Relaxed structures from a DFT study of Sn on Rh's site at the 1/2⟨110⟩ 60° dislocation in Rh (Fm-3m)

They can include metastable forms and reference structures, such as a clean host or a free molecule. Learned potentials proposed many of the starting structures, and made any amorphous part.

The defect in the dipole's cell (Rh629Sn), relaxed in PBEsol with the first 429 atoms held:
630
Lattice="40.6923 0 -0.6684 1.2043 26.2167 0.6924 0 0 8.0214" pbc="T T T"
Rh 19.523 1.009 -0.283
Rh 21.156 3.115 -0.21
Rh 19.806 7.525 -0.113
Rh 23.121 18.385 0.141
Rh 27.5 18.365 0.097
Rh 2.021 7.829 0.24
Rh 25.531 20.588 0.215
Rh 30.449 20.615 0.274
Rh 27.092 22.721 0.34
Rh 22.22 22.829 0.285
Rh 23.88 24.935 0.37
Rh 31.973 22.773 0.484
Rh 35.343 20.712 0.672
Rh 36.815 22.917 0.705
Rh 2.701 1.299 0.774
Rh 40.088 20.876 0.786
Rh 41.566 23.092 0.764
Rh 7.524 1.367 0.937
Rh 4.237 3.482 0.891
Rh 40.325 14.306 0.942
Rh 38.699 18.637 0.91
Rh 17.13 1.117 1.041
Rh 12.33 1.321 1.006
Rh 9.119 3.534 1.036
Rh 37.264 16.377 1.008
Rh 21.91 0.917 1.071
Rh 18.78 3.206 1.115
Rh 13.991 3.427 1.091
Rh 5.761 5.64 1.101
Rh 34.191 18.426 1.138
Rh 20.435 5.313 1.179
Rh 15.682 5.508 1.171
Rh 10.679 5.668 1.161
Rh 17.535 7.624 1.223
Rh 13.092 7.872 1.235
Rh 8.712 7.89 1.279
Rh 19.139 9.757 1.275
Rh 14.644 9.988 1.295
Rh 10.167 10.113 1.344
Rh 20.701 11.896 1.32
Rh 16.198 12.118 1.341
Rh 4.257 7.856 1.431
Rh 5.706 10.07 1.444
Rh 7.198 12.293 1.428
Rh 11.697 12.292 1.371
Rh 22.263 14.033 1.359
Rh 17.765 14.255 1.383
Rh 13.247 14.443 1.402
Rh 8.709 14.504 1.432
Rh 23.808 16.174 1.398
Rh 19.325 16.389 1.43
Rh 14.805 16.59 1.442
Rh 29.72 18.397 1.384
Rh 2.382 25.305 1.436
Rh 2.685 12.212 1.54
Rh 4.172 14.444 1.496
Rh 1.112 16.556 1.548
Rh 5.676 16.668 1.478
Rh 10.244 16.691 1.451
Rh 25.307 18.332 1.461
Rh 20.916 18.511 1.486
Rh 16.405 18.732 1.489
Rh 2.59 18.792 1.498
Rh 7.199 18.879 1.478
Rh 11.812 18.861 1.483
Rh 22.987 20.644 1.546
Rh 18.137 20.854 1.539
Rh 4.077 21.012 1.474
Rh 13.427 21.012 1.526
Rh 8.749 21.069 1.501
Rh 5.6 23.218 1.488
Rh 7.151 25.407 1.544
Rh 1.209 9.975 1.613
Rh 28.017 20.592 1.568
Rh 24.642 22.739 1.644
Rh 19.818 22.943 1.608
Rh 15.054 23.141 1.586
Rh 10.326 23.24 1.551
Rh 11.919 25.398 1.622
Rh 32.883 20.661 1.745
Rh 29.538 22.744 1.726
Rh 26.279 24.889 1.735
Rh 21.478 25.03 1.687
Rh 16.687 25.248 1.658
Rh 34.413 22.821 1.972
Rh 0.304 1.219 2.051
Rh 1.797 3.434 2.077
Rh 37.731 20.793 2.1
Rh 39.194 23.009 2.075
Rh 40.692 25.222 2.07
Rh 5.11 1.342 2.204
Rh 40.986 18.722 2.196
Rh 9.931 1.367 2.315
Rh 6.673 3.512 2.323
Rh 3.327 5.594 2.303
Rh 41.111 12.137 2.288
Rh 39.531 16.474 2.272
Rh 36.434 18.532 2.334
Rh 19.523 1.009 2.391
Rh 14.732 1.227 2.363
Rh 16.392 3.313 2.441
Rh 11.568 3.517 2.406
Rh 21.156 3.115 2.464
Rh 18.073 5.403 2.511
Rh 13.223 5.612 2.504
Rh 8.193 5.663 2.482
Rh 19.806 7.525 2.561
Rh 15.296 7.746 2.563
Rh 10.905 7.923 2.589
Rh 16.886 9.868 2.619
Rh 31.955 18.4 2.62
Rh 6.492 7.859 2.666
Rh 7.936 10.096 2.723
Rh 12.404 10.082 2.652
Rh 18.446 12.002 2.666
Rh 13.949 12.223 2.691
Rh 9.446 12.31 2.731
Rh 20.013 14.139 2.709
Rh 15.511 14.36 2.73
Rh 4.946 12.263 2.812
Rh 6.442 14.485 2.795
Rh 10.978 14.492 2.751
Rh 21.568 16.268 2.755
Rh 17.072 16.499 2.775
Rh 3.393 16.621 2.843
Rh 7.96 16.694 2.798
Rh 12.528 16.655 2.783
Rh 23.121 18.385 2.815
Rh 27.5 18.365 2.771
Rh 18.676 18.633 2.826
Rh 4.893 18.845 2.82
Rh 14.114 18.809 2.823
Rh 9.506 18.885 2.816
Rh 1.739 20.95 2.801
Rh 6.413 21.054 2.822
Rh 3.238 23.165 2.794
Rh 4.764 25.371 2.82
Rh 2.021 7.829 2.913
Rh 3.464 10.04 2.855
Rh 1.901 14.385 2.884
Rh 25.531 20.588 2.889
Rh 30.449 20.615 2.948
Rh 20.527 20.749 2.879
Rh 15.775 20.943 2.871
Rh 11.086 21.055 2.852
Rh 17.43 23.051 2.935
Rh 7.963 23.243 2.859
Rh 12.687 23.206 2.908
Rh 9.538 25.418 2.928
Rh 27.092 22.721 3.014
Rh 22.22 22.829 2.959
Rh 23.88 24.935 3.044
Rh 19.08 25.14 3.009
Rh 14.3 25.339 2.979
Rh 31.973 22.773 3.157
Rh 35.343 20.712 3.346
Rh 2.701 1.299 3.447
Rh 36.815 22.917 3.379
Rh 41.566 23.092 3.438
Rh 40.088 20.876 3.459
Rh 7.524 1.367 3.611
Rh 4.237 3.482 3.565
Rh 40.325 14.306 3.616
Rh 38.699 18.637 3.584
Rh 21.91 0.917 3.744
Rh 17.13 1.117 3.714
Rh 12.33 1.321 3.679
Rh 9.119 3.534 3.71
Rh 37.264 16.377 3.682
Rh 18.78 3.206 3.788
Rh 13.991 3.427 3.765
Rh 15.682 5.508 3.845
Rh 5.761 5.64 3.775
Rh 10.679 5.668 3.835
Rh 34.191 18.426 3.811
Rh 20.435 5.313 3.852
Rh 17.535 7.624 3.897
Rh 13.092 7.872 3.909
Rh 19.139 9.757 3.949
Rh 8.712 7.89 3.953
Rh 14.644 9.988 3.969
Rh 10.167 10.113 4.018
Rh 20.7 11.896 3.994
Rh 16.198 12.118 4.015
Rh 11.697 12.292 4.044
Rh 22.263 14.033 4.033
Rh 4.257 7.856 4.105
Rh 5.706 10.07 4.117
Rh 7.198 12.293 4.102
Rh 17.765 14.255 4.057
Rh 13.247 14.443 4.076
Rh 8.709 14.504 4.106
Rh 23.808 16.174 4.072
Rh 19.325 16.389 4.104
Rh 14.805 16.59 4.116
Rh 10.244 16.691 4.125
Rh 25.307 18.332 4.135
Rh 29.72 18.397 4.058
Rh 4.077 21.012 4.148
Rh 2.382 25.305 4.11
Rh 2.685 12.212 4.213
Rh 4.172 14.444 4.17
Rh 1.112 16.556 4.222
Rh 5.676 16.668 4.152
Rh 20.916 18.511 4.16
Rh 16.405 18.732 4.162
Rh 2.59 18.792 4.172
Rh 7.199 18.879 4.152
Rh 11.812 18.861 4.156
Rh 22.987 20.644 4.22
Rh 28.017 20.592 4.242
Rh 18.137 20.854 4.213
Rh 13.427 21.012 4.2
Rh 8.749 21.069 4.175
Rh 5.6 23.218 4.161
Rh 10.326 23.24 4.225
Rh 7.151 25.407 4.217
Rh 1.209 9.975 4.286
Rh 24.642 22.739 4.318
Rh 19.818 22.943 4.282
Rh 15.054 23.141 4.26
Rh 16.687 25.248 4.332
Rh 11.919 25.398 4.295
Rh 32.883 20.661 4.419
Rh 29.538 22.744 4.4
Rh 26.279 24.889 4.408
Rh 21.478 25.03 4.36
Rh 34.413 22.821 4.646
Rh 0.304 1.219 4.725
Rh 39.194 23.009 4.749
Rh 40.692 25.222 4.744
Rh 1.797 3.434 4.751
Rh 37.731 20.793 4.774
Rh 5.11 1.342 4.877
Rh 39.531 16.474 4.946
Rh 40.986 18.722 4.87
Rh 14.732 1.227 5.036
Rh 9.931 1.367 4.989
Rh 6.672 3.512 4.996
Rh 3.327 5.594 4.977
Rh 41.111 12.137 4.962
Rh 36.434 18.532 5.008
Rh 19.523 1.009 5.065
Rh 21.156 3.115 5.138
Rh 16.392 3.313 5.115
Rh 11.568 3.517 5.079
Rh 18.073 5.403 5.184
Rh 13.223 5.612 5.177
Rh 8.193 5.663 5.156
Rh 19.806 7.525 5.234
Rh 15.296 7.746 5.237
Rh 6.492 7.859 5.34
Rh 10.905 7.923 5.263
Rh 16.886 9.868 5.293
Rh 12.404 10.082 5.325
Rh 18.446 12.002 5.34
Rh 31.955 18.4 5.294
Rh 7.936 10.096 5.397
Rh 13.949 12.223 5.365
Rh 9.446 12.31 5.404
Rh 20.013 14.139 5.382
Rh 15.511 14.36 5.403
Rh 10.978 14.492 5.425
Rh 21.568 16.268 5.429
Rh 17.072 16.499 5.448
Rh 27.5 18.365 5.445
Rh 3.464 10.04 5.529
Rh 4.946 12.263 5.486
Rh 6.442 14.485 5.469
Rh 3.393 16.621 5.517
Rh 7.96 16.694 5.472
Rh 12.528 16.655 5.456
Rh 23.121 18.385 5.488
Rh 18.676 18.633 5.5
Rh 4.893 18.845 5.494
Rh 14.114 18.809 5.497
Rh 9.506 18.885 5.49
Rh 1.739 20.95 5.475
Rh 15.775 20.943 5.544
Rh 6.413 21.054 5.496
Rh 11.086 21.055 5.526
Rh 3.238 23.165 5.468
Rh 7.963 23.243 5.533
Rh 4.764 25.371 5.494
Rh 2.021 7.829 5.587
Rh 1.901 14.385 5.557
Rh 25.531 20.588 5.563
Rh 30.449 20.615 5.622
Rh 20.527 20.749 5.552
Rh 22.22 22.829 5.633
Rh 17.43 23.051 5.608
Rh 12.687 23.206 5.582
Rh 9.538 25.418 5.602
Rh 27.091 22.721 5.688
Rh 23.88 24.935 5.718
Rh 19.08 25.14 5.682
Rh 14.3 25.339 5.653
Rh 31.973 22.773 5.831
Rh 35.343 20.712 6.02
Rh 2.701 1.299 6.121
Rh 40.088 20.876 6.133
Rh 36.815 22.917 6.052
Rh 41.566 23.092 6.112
Rh 4.237 3.482 6.239
Rh 7.524 1.367 6.284
Rh 40.325 14.306 6.29
Rh 38.699 18.637 6.258
Rh 21.91 0.917 6.418
Rh 17.13 1.117 6.388
Rh 12.33 1.321 6.353
Rh 13.991 3.427 6.438
Rh 9.119 3.534 6.383
Rh 5.761 5.64 6.449
Rh 37.264 16.377 6.356
Rh 18.78 3.206 6.462
Rh 20.435 5.313 6.526
Rh 15.682 5.508 6.518
Rh 10.679 5.668 6.509
Rh 34.191 18.426 6.485
Rh 17.535 7.624 6.571
Rh 8.712 7.89 6.627
Rh 13.092 7.872 6.583
Rh 19.139 9.757 6.622
Rh 14.644 9.988 6.643
Rh 10.167 10.113 6.691
Rh 20.701 11.896 6.667
Rh 16.198 12.118 6.689
Rh 11.697 12.292 6.718
Rh 22.263 14.033 6.706
Rh 17.765 14.255 6.731
Rh 23.808 16.174 6.746
Rh 29.72 18.397 6.731
Rh 4.257 7.856 6.778
Rh 5.706 10.071 6.791
Rh 7.198 12.293 6.775
Rh 4.172 14.444 6.843
Rh 13.247 14.443 6.75
Rh 8.709 14.504 6.78
Rh 19.325 16.389 6.778
Rh 14.805 16.59 6.79
Rh 5.676 16.668 6.826
Rh 10.244 16.691 6.799
Rh 25.307 18.332 6.808
Rh 20.916 18.511 6.834
Rh 16.405 18.732 6.836
Rh 2.59 18.792 6.846
Rh 7.199 18.879 6.826
Rh 11.812 18.861 6.83
Rh 4.077 21.012 6.821
Rh 8.749 21.069 6.848
Rh 5.6 23.218 6.835
Rh 2.382 25.305 6.784
Rh 2.685 12.212 6.887
Rh 1.112 16.556 6.895
Rh 22.987 20.644 6.893
Rh 28.017 20.592 6.915
Rh 18.137 20.854 6.886
Rh 13.427 21.012 6.874
Rh 15.054 23.141 6.934
Rh 10.326 23.24 6.898
Rh 7.151 25.407 6.891
Rh 1.209 9.975 6.96
Rh 24.642 22.739 6.991
Rh 19.818 22.943 6.956
Rh 21.478 25.03 7.035
Rh 16.687 25.248 7.006
Rh 11.919 25.398 6.969
Rh 32.883 20.661 7.092
Rh 29.538 22.743 7.074
Rh 26.279 24.889 7.082
Rh 34.413 22.821 7.319
Rh 0.304 1.219 7.398
Rh 1.797 3.434 7.424
Rh 37.731 20.793 7.447
Rh 39.194 23.009 7.422
Rh 40.692 25.222 7.417
Rh 40.986 18.722 7.544
Rh 5.11 1.342 7.551
Rh 41.111 12.137 7.635
Rh 39.531 16.474 7.62
Rh 14.732 1.227 7.71
Rh 9.931 1.367 7.662
Rh 6.672 3.512 7.67
Rh 3.327 5.594 7.651
Rh 36.434 18.532 7.681
Rh 16.392 3.313 7.788
Rh 11.568 3.517 7.753
Rh 8.193 5.663 7.829
Rh 18.073 5.403 7.858
Rh 13.223 5.612 7.851
Rh 15.296 7.746 7.911
Rh 10.905 7.924 7.936
Rh 6.492 7.859 8.014
Rh 16.886 9.868 7.967
Rh 12.404 10.082 7.999
Rh 18.446 12.002 8.014
Rh 13.949 12.223 8.038
Rh 31.955 18.4 7.967
Rh 7.936 10.096 8.07
Rh 9.446 12.31 8.078
Rh 20.013 14.139 8.057
Rh 15.511 14.36 8.078
Rh 6.442 14.485 8.143
Rh 10.978 14.492 8.1
Rh 21.568 16.268 8.102
Rh 17.072 16.499 8.123
Rh 7.96 16.694 8.146
Rh 12.528 16.655 8.131
Rh 1.739 20.95 8.149
Rh 3.238 23.165 8.142
Rh 3.464 10.04 8.202
Rh 4.946 12.263 8.16
Rh 1.901 14.385 8.232
Rh 3.393 16.621 8.191
Rh 18.676 18.633 8.174
Rh 4.893 18.845 8.168
Rh 14.114 18.809 8.171
Rh 9.506 18.885 8.164
Rh 20.527 20.749 8.227
Rh 15.775 20.943 8.219
Rh 6.413 21.054 8.171
Rh 11.086 21.055 8.2
Rh 7.963 23.243 8.207
Rh 4.764 25.371 8.168
Rh 17.43 23.051 8.283
Rh 12.687 23.206 8.256
Rh 14.3 25.339 8.327
Rh 9.538 25.418 8.276
Rh 19.08 25.14 8.357
Rh 39.642 9.879 -0.3
Rh 29.057 0.842 -0.17
Rh 24.288 0.856 -0.247
Rh 25.878 3.012 -0.178
Rh 22.78 5.243 -0.15
Rh 38.213 7.617 -0.202
Rh 35.107 9.703 -0.174
Rh 36.584 11.952 -0.236
Rh 33.527 14.05 -0.165
Rh 33.833 0.94 -0.059
Rh 30.609 3.026 -0.113
Rh 35.34 3.159 -0.057
Rh 27.451 5.182 -0.126
Rh 32.15 5.199 -0.116
Rh 36.82 5.378 -0.078
Rh 24.388 7.396 -0.106
Rh 28.967 7.374 -0.12
Rh 33.664 7.466 -0.142
Rh 25.964 9.565 -0.075
Rh 30.523 9.632 -0.119
Rh 21.404 9.667 -0.066
Rh 27.501 11.753 -0.055
Rh 32.039 11.822 -0.121
Rh 38.602 1.123 0.007
Rh 40.091 3.337 0.003
Rh 22.963 11.814 -0.026
Rh 24.513 13.965 0.006
Rh 29.011 13.972 -0.049
Rh 26.044 16.143 0.033
Rh 28.683 24.886 0.438
Rh 33.51 24.952 0.602
Rh 0.87 5.543 0.703
Rh 38.303 25.129 0.701
Rh 40.473 7.723 1.048
Rh 38.847 12.044 1.031
Rh 26.672 0.836 1.121
Rh 23.52 3.049 1.141
Rh 37.378 9.782 1.109
Rh 35.793 14.118 1.095
Rh 31.447 0.879 1.229
Rh 28.228 2.992 1.188
Rh 25.119 5.2 1.197
Rh 29.765 5.157 1.227
Rh 34.473 5.303 1.248
Rh 22.094 7.448 1.227
Rh 26.692 7.369 1.235
Sn 31.313 7.402 1.232
Rh 35.93 7.535 1.186
Rh 32.842 9.677 1.205
Rh 34.321 11.89 1.164
Rh 31.266 13.997 1.238
Rh 32.747 16.217 1.196
Rh 36.214 1.031 1.312
Rh 32.976 3.077 1.256
Rh 37.712 3.245 1.306
Rh 39.176 5.461 1.282
Rh 23.681 9.602 1.267
Rh 28.25 9.561 1.252
Rh 25.231 11.765 1.299
Rh 29.766 11.783 1.256
Rh 26.763 13.947 1.32
Rh 28.274 16.163 1.327
Rh 31.099 24.911 1.845
Rh 35.907 25.032 1.999
Rh 24.288 0.856 2.427
Rh 39.642 9.879 2.373
Rh 36.584 11.951 2.441
Rh 38.06 14.213 2.351
Rh 35.004 16.281 2.437
Rh 29.058 0.842 2.506
Rh 25.877 3.012 2.5
Rh 22.781 5.243 2.523
Rh 27.45 5.182 2.55
Rh 38.213 7.618 2.471
Rh 35.108 9.704 2.502
Rh 33.527 14.049 2.512
Rh 33.833 0.94 2.613
Rh 30.61 3.026 2.563
Rh 35.34 3.16 2.617
Rh 32.151 5.198 2.598
Rh 36.82 5.378 2.596
Rh 24.389 7.395 2.567
Rh 28.965 7.375 2.594
Rh 33.663 7.465 2.568
Rh 25.963 9.565 2.598
Rh 30.521 9.631 2.592
Rh 21.404 9.667 2.607
Rh 22.963 11.814 2.647
Rh 27.5 11.753 2.618
Rh 32.039 11.822 2.556
Rh 29.011 13.971 2.623
Rh 30.506 16.188 2.607
Rh 38.602 1.123 2.68
Rh 40.091 3.337 2.677
Rh 24.513 13.966 2.68
Rh 26.044 16.143 2.706
Rh 28.684 24.886 3.112
Rh 33.509 24.952 3.276
Rh 0.87 5.543 3.377
Rh 38.303 25.129 3.375
Rh 40.473 7.723 3.723
Rh 38.847 12.045 3.705
Rh 26.671 0.836 3.795
Rh 23.52 3.049 3.815
Rh 37.38 9.784 3.782
Rh 34.312 11.872 3.838
Rh 35.794 14.119 3.769
Rh 31.445 0.877 3.903
Rh 28.245 3.01 3.862
Rh 32.984 3.069 3.937
Rh 25.116 5.198 3.871
Rh 29.798 5.201 3.9
Rh 34.479 5.3 3.927
Rh 22.094 7.448 3.902
Rh 26.681 7.371 3.916
Rh 31.316 7.41 3.927
Rh 35.941 7.532 3.865
Rh 23.679 9.602 3.94
Rh 28.244 9.565 3.931
Rh 32.818 9.633 3.878
Rh 29.762 11.793 3.937
Rh 31.267 14 3.912
Rh 32.747 16.217 3.869
Rh 36.215 1.029 3.985
Rh 37.712 3.244 3.979
Rh 39.178 5.461 3.955
Rh 25.231 11.765 3.971
Rh 26.762 13.949 3.993
Rh 28.274 16.162 4.002
Rh 31.099 24.91 4.519
Rh 35.908 25.032 4.674
Rh 39.644 9.878 5.047
Rh 38.059 14.212 5.025
Rh 24.289 0.858 5.101
Rh 38.207 7.617 5.147
Rh 36.58 11.95 5.113
Rh 35.003 16.28 5.112
Rh 29.058 0.847 5.179
Rh 25.883 3.015 5.172
Rh 30.612 3.034 5.235
Rh 22.779 5.244 5.197
Rh 27.458 5.187 5.222
Rh 24.396 7.396 5.241
Rh 29.003 7.38 5.247
Rh 33.628 7.46 5.225
Rh 30.529 9.594 5.246
Rh 35.102 9.699 5.174
Rh 32.038 11.814 5.227
Rh 33.527 14.044 5.184
Rh 33.829 0.948 5.288
Rh 35.347 3.157 5.291
Rh 32.14 5.236 5.251
Rh 36.825 5.373 5.27
Rh 25.959 9.571 5.273
Rh 21.404 9.668 5.281
Rh 22.963 11.814 5.321
Rh 27.494 11.756 5.293
Rh 29.012 13.964 5.296
Rh 30.505 16.189 5.281
Rh 38.602 1.123 5.354
Rh 40.09 3.337 5.351
Rh 24.513 13.965 5.354
Rh 26.044 16.143 5.381
Rh 28.685 24.887 5.786
Rh 33.511 24.951 5.95
Rh 38.304 25.129 6.049
Rh 0.87 5.543 6.051
Rh 40.473 7.722 6.394
Rh 38.847 12.044 6.378
Rh 35.794 14.119 6.441
Rh 26.671 0.836 6.467
Rh 23.52 3.049 6.489
Rh 28.245 3.01 6.538
Rh 25.116 5.198 6.545
Rh 35.939 7.533 6.525
Rh 37.379 9.784 6.456
Rh 34.312 11.873 6.514
Rh 32.748 16.217 6.543
Rh 31.445 0.876 6.576
Rh 32.983 3.068 6.597
Rh 29.799 5.201 6.577
Rh 34.479 5.3 6.591
Rh 39.179 5.46 6.63
Rh 22.094 7.448 6.573
Rh 26.681 7.371 6.576
Rh 31.318 7.41 6.555
Rh 23.679 9.602 6.616
Rh 28.245 9.566 6.595
Rh 32.818 9.634 6.555
Rh 25.231 11.765 6.648
Rh 29.763 11.794 6.597
Rh 31.266 14.001 6.585
Rh 36.215 1.029 6.66
Rh 37.712 3.245 6.655
Rh 26.763 13.949 6.668
Rh 28.275 16.162 6.674
Rh 31.099 24.91 7.193
Rh 35.908 25.032 7.345
Rh 38.06 14.213 7.699
Rh 35.003 16.282 7.785
Rh 30.506 16.188 7.955

The defect in the perfect supercell (Rh242Sn), relaxed in PBEsol with the first 39 atoms held:
243
Lattice="20.8401 0 1.3369 11.5778 19.6482 1.3369 0 0 8.0214" pbc="T T T"
Rh 6.947 6.549 1.337
Rh 8.49 8.733 1.337
Rh 7.719 4.366 2.674
Rh 9.262 6.549 2.674
Rh 6.175 8.733 2.674
Rh 10.806 8.733 2.674
Rh 16.981 10.916 2.674
Rh 21.612 10.916 2.674
Rh 18.525 13.099 2.674
Rh 20.068 15.282 2.674
Rh 6.947 6.549 4.011
Rh 8.49 8.733 4.011
Rh 19.296 10.916 4.011
Rh 23.928 10.916 4.011
Rh 20.84 13.099 4.011
Rh 7.719 4.366 5.348
Rh 9.262 6.549 5.348
Rh 6.175 8.733 5.348
Rh 10.806 8.733 5.348
Rh 16.981 10.916 5.348
Rh 21.612 10.916 5.348
Rh 18.525 13.099 5.348
Rh 20.068 15.282 5.348
Rh 6.947 6.549 6.685
Rh 8.49 8.733 6.685
Rh 19.296 10.916 6.685
Rh 23.928 10.916 6.685
Rh 20.84 13.099 6.685
Rh 7.719 4.366 8.021
Rh 9.262 6.549 8.021
Rh 6.175 8.733 8.021
Rh 10.806 8.733 8.021
Rh 16.981 10.916 8.021
Rh 21.612 10.916 8.021
Rh 18.525 13.099 8.021
Rh 20.068 15.282 8.021
Rh 19.296 10.916 9.358
Rh 23.928 10.916 9.358
Rh 20.84 13.099 9.358
Rh 0.048 0.001 0.02
Rh 2.339 0 1.344
Rh 6.947 0 1.338
Rh 11.569 0 1.337
Rh 3.866 2.187 1.337
Rh 8.491 2.183 1.337
Rh 13.118 2.184 1.336
Rh 5.405 4.368 1.337
Rh 10.033 4.367 1.337
Rh 14.663 4.369 1.338
Rh 11.576 6.55 1.337
Rh 16.206 6.558 1.336
Rh 13.122 8.732 1.336
Rh 10.034 10.913 1.337
Rh 14.665 10.917 1.336
Rh 11.581 13.09 1.336
Rh 13.123 15.279 1.337
Rh 16.161 0 1.356
Rh 17.737 2.226 1.357
Rh 4.632 0 2.675
Rh 9.26 -0.001 2.675
Rh 13.871 0 2.681
Rh 18.525 0.001 2.696
Rh 1.547 2.183 2.674
Rh 6.179 2.183 2.674
Rh 10.802 2.185 2.674
Rh 15.43 2.187 2.679
Rh 20.068 2.182 2.672
Rh 3.089 4.368 2.674
Rh 12.347 4.368 2.673
Rh 16.973 4.388 2.681
Rh 21.614 4.369 2.674
Rh 4.632 6.55 2.674
Rh 13.89 6.553 2.674
Rh 18.525 6.557 2.673
Rh 23.157 6.551 2.675
Rh 15.436 8.735 2.675
Rh 20.069 8.735 2.674
Rh 24.699 8.733 2.674
Rh 7.718 10.913 2.674
Rh 12.351 10.914 2.675
Rh 26.242 10.914 2.674
Rh 9.261 13.091 2.674
Rh 13.896 13.095 2.673
Rh 23.154 13.097 2.674
Rh 27.786 13.092 2.676
Rh 10.814 15.261 2.68
Rh 15.44 15.281 2.672
Rh 24.694 15.279 2.675
Rh 29.329 15.271 2.675
Rh 30.888 17.422 2.693
Rh 12.357 17.46 2.679
Rh 16.985 17.464 2.674
Rh 21.61 17.464 2.674
Rh 26.233 17.461 2.675
Rh 2.338 0 4.004
Rh 6.949 0.001 4.01
Rh 11.577 0 4.01
Rh 16.201 0.003 4.01
Rh 3.866 2.187 4.01
Rh 8.491 2.184 4.011
Rh 13.114 2.189 4.011
Rh 17.747 2.189 4.011
Rh 5.406 4.368 4.011
Rh 10.034 4.368 4.011
Rh 14.657 4.372 4.011
Rh 19.296 4.369 4.011
Rh 11.576 6.551 4.011
Rh 16.208 6.55 4.011
Rh 20.841 6.551 4.011
Rh 13.121 8.734 4.011
Rh 17.752 8.736 4.011
Rh 22.384 8.734 4.011
Rh 10.035 10.912 4.011
Rh 14.666 10.915 4.011
Rh 11.579 13.099 4.011
Rh 16.21 13.097 4.011
Rh 25.47 13.097 4.012
Rh 13.13 15.277 4.011
Rh 17.753 15.281 4.011
Rh 22.381 15.281 4.011
Rh 27.013 15.28 4.01
Rh 14.673 17.459 4.011
Rh 19.296 17.465 4.011
Rh 23.92 17.461 4.011
Rh 28.559 17.466 4.01
Rh 11.587 19.645 4.011
Rh 0.048 0 5.329
Rh 4.64 0.001 5.348
Rh 9.262 0 5.347
Rh 13.87 0 5.341
Rh 18.524 -0.001 5.326
Rh 1.554 2.188 5.347
Rh 6.177 2.184 5.348
Rh 10.802 2.185 5.348
Rh 15.43 2.188 5.343
Rh 20.068 2.183 5.349
Rh 3.093 4.37 5.347
Rh 12.347 4.368 5.349
Rh 16.973 4.388 5.342
Rh 21.614 4.369 5.349
Rh 4.633 6.552 5.348
Rh 13.891 6.553 5.348
Rh 18.526 6.557 5.348
Rh 23.157 6.552 5.347
Rh 15.436 8.735 5.346
Rh 20.069 8.736 5.347
Rh 24.7 8.733 5.348
Rh 7.718 10.914 5.348
Rh 12.351 10.914 5.347
Rh 26.243 10.915 5.348
Rh 9.262 13.092 5.348
Rh 13.897 13.095 5.348
Rh 23.155 13.098 5.348
Rh 27.786 13.098 5.348
Rh 10.814 15.261 5.341
Rh 15.44 15.281 5.349
Rh 24.698 15.281 5.347
Rh 29.332 15.279 5.348
Rh 12.357 17.461 5.342
Rh 16.985 17.464 5.348
Rh 21.608 17.465 5.348
Rh 26.24 17.465 5.348
Rh 30.88 17.459 5.347
Rh 2.329 0.002 6.685
Rh 6.947 0 6.685
Rh 11.569 0 6.685
Rh 16.161 0 6.665
Rh 3.864 2.185 6.684
Rh 8.49 2.183 6.685
Rh 13.119 2.184 6.684
Rh 17.739 2.227 6.665
Rh 5.405 4.368 6.685
Rh 10.033 4.367 6.685
Rh 14.664 4.369 6.685
Rh 19.298 4.377 6.684
Rh 11.577 6.55 6.685
Rh 16.206 6.558 6.686
Rh 20.841 6.556 6.683
Rh 13.122 8.732 6.685
Rh 17.753 8.736 6.685
Rh 22.385 8.735 6.685
Rh 10.034 10.913 6.685
Rh 14.665 10.917 6.685
Rh 11.581 13.091 6.686
Rh 16.21 13.099 6.684
Rh 25.47 13.097 6.684
Rh 13.124 15.279 6.684
Rh 17.753 15.281 6.684
Rh 22.382 15.281 6.684
Rh 27.013 15.28 6.685
Rh 14.669 17.464 6.685
Rh 19.296 17.466 6.685
Rh 23.92 17.461 6.685
Rh 28.559 17.466 6.686
Rh 4.64 0 8.021
Rh 9.262 0 8.021
Rh 13.88 -0.001 8.021
Sn 18.525 0 8.022
Rh 1.554 2.189 8.022
Rh 6.178 2.184 8.021
Rh 10.804 2.184 8.022
Rh 15.435 2.185 8.021
Rh 20.098 2.224 8.021
Rh 3.093 4.37 8.023
Rh 12.348 4.368 8.022
Rh 16.979 4.378 8.022
Rh 21.626 4.387 8.022
Rh 4.633 6.552 8.022
Rh 13.892 6.551 8.021
Rh 18.524 6.554 8.021
Rh 23.156 6.55 8.021
Rh 15.437 8.735 8.021
Rh 20.069 8.735 8.021
Rh 24.699 8.733 8.022
Rh 7.718 10.914 8.022
Rh 12.35 10.913 8.022
Rh 26.244 10.915 8.021
Rh 9.263 13.095 8.022
Rh 13.895 13.098 8.022
Rh 23.154 13.097 8.021
Rh 27.786 13.093 8.02
Rh 10.808 15.27 8.021
Rh 15.439 15.281 8.021
Rh 24.694 15.279 8.02
Rh 29.329 15.272 8.02
Rh 30.89 17.422 8.001
Rh 12.352 17.463 8.022
Rh 16.983 17.464 8.021
Rh 21.609 17.464 8.022
Rh 26.233 17.46 8.021
Rh 19.298 4.377 9.359
Rh 20.841 6.556 9.36
Rh 17.752 8.736 9.358
Rh 22.384 8.734 9.359
Rh 16.211 13.099 9.358
Rh 25.471 13.098 9.359
Rh 17.755 15.281 9.358
Rh 22.382 15.28 9.358
Rh 27.001 15.262 9.358
Rh 28.53 17.424 9.36
Rh 14.668 17.464 9.358
Rh 19.297 17.465 9.358
Rh 23.923 17.463 9.358
